Relaxed structures: Fd-3m C(100) on Fm-3m NaCl(100)

5 cells of C(100) on 2 of NaCl(100), with [031] along [001]; the film is strained by −1.3% and −1.3% in the plane and +0.3% along its normal. The learned potential PET-MAD placed the film on the substrate, for up to three pairs of terminations. DFT then relaxed up to 6 Å on each side of the interface, with the rest of the substrate held and the rest of the film rigid, and the same atoms of each slab alone.

The interface (C80Cl14H10Na14), relaxed in r2SCAN+rVV10:
118
Lattice="3.9255 3.9255 0 -3.9255 3.9255 0 0 0 48" pbc="T T F"
Cl -1.96 1.96 7.131
Cl -1.96 5.886 7.131
Na -3.922 3.925 7.237
Na 0.003 3.925 7.237
Na -1.952 1.968 9.944
Na -1.952 5.893 9.944
Cl -3.923 3.925 9.976
Cl 0.002 3.925 9.976
Na 0 0 12.743
Cl -1.963 1.963 12.743
Cl 1.963 1.963 12.743
Na 0 3.926 12.743
Cl 0 0 15.518
Na -1.963 1.963 15.518
Na 1.963 1.963 15.518
Cl 0 3.926 15.518
Na 0 0 18.294
Cl -1.963 1.963 18.294
Cl 1.963 1.963 18.294
Na 0 3.926 18.294
Na 1.963 5.866 21.043
Cl -0.006 3.909 21.092
Na -1.972 5.87 21.127
Cl -0.002 7.825 21.066
Cl 1.971 5.839 23.745
Na -0.007 7.798 23.8
Na -0.015 3.901 23.912
Cl -1.99 5.846 24.078
C -0.113 3.763 26.487
C 2.389 3.454 26.705
C -2.651 3.945 26.701
C 2.831 4.767 26.684
C 0.834 6.561 26.696
C 1.019 3.36 27.325
C -1.283 4.023 27.332
C 0.239 0.865 27.387
C 1.833 5.662 27.386
C -0.501 6.535 27.387
C 0.665 2.111 28.214
C -0.921 5.288 28.214
C -1.624 2.869 28.33
C 1.366 4.53 28.329
C -0.129 7.625 28.423
C -2.092 5.659 29.131
C -0.487 2.503 29.189
C -2.852 3.292 29.23
C 2.593 4.102 29.229
C 0.224 4.888 29.19
C -0.912 1.343 30.101
C 2.212 2.908 30.08
C -0.13 3.694 30.083
C -2.472 4.486 30.08
C 0.652 6.051 30.1
C 0.262 0.948 30.98
C 1.047 3.303 30.98
C -1.308 4.088 30.98
C 1.833 5.659 30.98
C -0.523 6.444 30.98
C 0.655 2.126 31.873
C -1.7 2.911 31.873
C 1.44 4.481 31.873
C -0.915 5.266 31.873
C -0.13 7.621 31.873
C -0.523 2.518 32.766
C -2.878 3.303 32.766
C 2.618 4.088 32.766
C 0.262 4.873 32.766
C -2.093 5.659 32.766
C -0.915 1.341 33.659
C 2.225 2.911 33.659
C -0.13 3.696 33.659
C -2.486 4.481 33.659
C 0.655 6.051 33.659
C 0.262 0.948 34.551
C 1.047 3.303 34.551
C -1.308 4.088 34.551
C 1.833 5.659 34.551
C -0.523 6.444 34.551
C 0.655 2.126 35.444
C -1.7 2.911 35.444
C 1.44 4.481 35.444
C -0.915 5.266 35.444
C -0.13 7.621 35.444
C -0.523 2.518 36.333
C -2.878 3.303 36.333
C 2.617 4.088 36.333
C 0.262 4.873 36.333
C -2.093 5.659 36.333
C -0.915 1.341 37.225
C 2.225 2.911 37.225
C -0.13 3.696 37.225
C -2.486 4.481 37.225
C 0.655 6.051 37.225
C 0.262 0.946 38.111
C 1.047 3.301 38.111
C -1.308 4.086 38.111
C 1.832 5.656 38.111
C -0.523 6.441 38.111
C 0.654 2.121 39.013
C -1.701 2.906 39.013
C 1.439 4.476 39.013
C -0.916 5.261 39.013
C -0.131 7.617 39.013
C -0.475 2.657 39.85
C -2.83 3.442 39.85
C 2.665 4.227 39.85
C 0.31 5.013 39.85
C -2.045 5.798 39.85
H -0.944 1.259 40.095
H 2.197 2.829 40.095
H -0.159 3.614 40.095
H -2.514 4.399 40.095
H 0.627 5.97 40.095
H -0.592 2.297 40.874
H -2.947 3.082 40.874
H 2.549 3.867 40.874
H 0.193 4.652 40.874
H -2.162 5.438 40.874

The strained slab of Fd-3m C(100) alone (C80H10), relaxed in r2SCAN+rVV10:
90
Lattice="3.9255 3.9255 0 -3.9255 3.9255 0 0 0 28" pbc="T T F"
C -0.104 3.813 6.794
C 2.383 3.436 7.003
C -2.65 3.922 6.989
C 2.824 4.743 6.987
C 0.833 6.543 6.994
C 1.008 3.337 7.619
C -1.287 3.996 7.635
C 0.237 0.845 7.676
C 1.828 5.645 7.686
C -0.503 6.514 7.682
C 0.663 2.09 8.508
C -0.929 5.269 8.512
C -1.627 2.851 8.631
C 1.359 4.512 8.626
C -0.135 7.607 8.717
C -2.098 5.638 9.43
C -0.489 2.483 9.487
C -2.859 3.271 9.525
C 2.588 4.083 9.524
C 0.217 4.869 9.486
C -0.916 1.324 10.396
C 2.208 2.889 10.376
C -0.136 3.675 10.38
C -2.479 4.464 10.377
C 0.646 6.031 10.397
C 0.257 0.929 11.277
C 1.042 3.284 11.277
C -1.313 4.069 11.277
C 1.827 5.639 11.277
C -0.528 6.425 11.277
C 0.65 2.107 12.17
C -1.706 2.892 12.17
C 1.435 4.462 12.17
C -0.921 5.247 12.17
C -0.135 7.602 12.17
C -0.528 2.499 13.062
C -2.883 3.284 13.062
C 2.612 4.069 13.062
C 0.257 4.854 13.062
C -2.098 5.64 13.062
C -0.921 1.322 13.955
C 2.22 2.892 13.955
C -0.135 3.677 13.955
C -2.491 4.462 13.955
C 0.65 6.032 13.955
C 0.257 0.929 14.848
C 1.042 3.284 14.848
C -1.313 4.069 14.848
C 1.827 5.639 14.848
C -0.528 6.425 14.848
C 0.65 2.107 15.741
C -1.706 2.892 15.741
C 1.435 4.462 15.741
C -0.921 5.247 15.741
C -0.135 7.602 15.741
C -0.528 2.499 16.629
C -2.884 3.284 16.629
C 2.612 4.069 16.629
C 0.257 4.854 16.629
C -2.098 5.64 16.629
C -0.921 1.322 17.521
C 2.22 2.892 17.521
C -0.136 3.677 17.521
C -2.491 4.462 17.521
C 0.65 6.032 17.521
C 0.257 0.927 18.408
C 1.042 3.282 18.408
C -1.314 4.067 18.408
C 1.827 5.637 18.408
C -0.528 6.422 18.408
C 0.649 2.102 19.309
C -1.706 2.887 19.309
C 1.434 4.457 19.309
C -0.921 5.242 19.309
C -0.136 7.598 19.309
C -0.48 2.638 20.147
C -2.836 3.423 20.147
C 2.66 4.208 20.147
C 0.305 4.994 20.147
C -2.051 5.779 20.147
H -0.949 1.24 20.392
H 2.192 2.81 20.392
H -0.164 3.595 20.392
H -2.519 4.38 20.392
H 0.621 5.951 20.392
H -0.597 2.278 21.171
H -2.952 3.063 21.171
H 2.544 3.848 21.171
H 0.188 4.633 21.171
H -2.167 5.419 21.171
